Relaxed surfaces of ZnTe (F-43m)

Miller indices refer to the conventional cell with roughly a = 6.1 Å. A slab's termination, or an adsorbate's site, needn't be the most stable one. Unless it was free, the lattice is the bulk crystal's, which may come from another functional.

A (210) slab with CO added as an adsorbate (1 C, 1 O, 14 Te and 14 Zn atoms), relaxed in r2SCAN+rVV10 with the first 15 atoms held:
30
Lattice="6.0824 0 0 0 13.6006 0 0 0 23.7804" pbc="T T F"
Te 1.286 4.78 6.236
Te 4.405 11.415 6.401
Zn 0.04 13.041 7.016
Zn 2.86 3.575 7.637
Te 4.424 7.356 7.665
Zn 5.66 9.547 7.77
Te 1.828 0.832 7.96
Zn 0.16 5.578 8.402
Zn 3.114 12.196 8.623
Te 1.596 10.145 9.281
Te 4.7 3.489 9.38
Zn 0.118 1.378 9.937
Zn 3.187 7.99 9.851
Te 1.524 6.12 10.64
Te 4.69 12.921 10.64
Zn 0.066 10.835 11.301
Zn 3.193 4.243 11.446
Te 4.649 8.732 11.917
Te 1.618 2.104 12.002
Zn 3.2 0.139 12.679
Zn 0.093 6.664 12.862
Te 1.8 11.56 13.178
Zn 2.665 9.087 13.496
Zn 5.701 2.512 13.601
Te 4.493 4.77 13.643
Zn 5.847 11.972 14.6
Te 4.555 0.547 14.904
Te 1.09 7.872 14.973
C 5.323 10.1 15.46
O 4.498 9.71 16.154

A (210) slab (14 Te and 14 Zn atoms), relaxed in r2SCAN+rVV10 with the first 15 atoms held:
28
Lattice="6.0824 0 0 0 13.6006 0 0 0 23.7804" pbc="T T F"
Te 1.286 4.78 6.236
Te 4.405 11.415 6.401
Zn 0.04 13.041 7.016
Zn 2.86 3.575 7.637
Te 4.424 7.356 7.665
Zn 5.66 9.547 7.77
Te 1.828 0.832 7.96
Zn 0.16 5.578 8.402
Zn 3.114 12.196 8.623
Te 1.596 10.145 9.281
Te 4.7 3.489 9.38
Zn 0.118 1.378 9.937
Zn 3.187 7.99 9.851
Te 1.524 6.12 10.64
Te 4.69 12.921 10.64
Zn 0.115 10.859 11.341
Zn 3.186 4.25 11.428
Te 4.7 8.75 11.902
Te 1.594 2.096 12
Zn 3.112 0.045 12.654
Zn 0.163 6.663 12.881
Te 1.825 11.41 13.317
Zn 5.657 2.69 13.514
Te 4.426 4.885 13.613
Zn 2.858 8.671 13.643
Zn 0.037 12.793 14.275
Te 4.402 0.822 14.88
Te 1.29 7.458 15.046
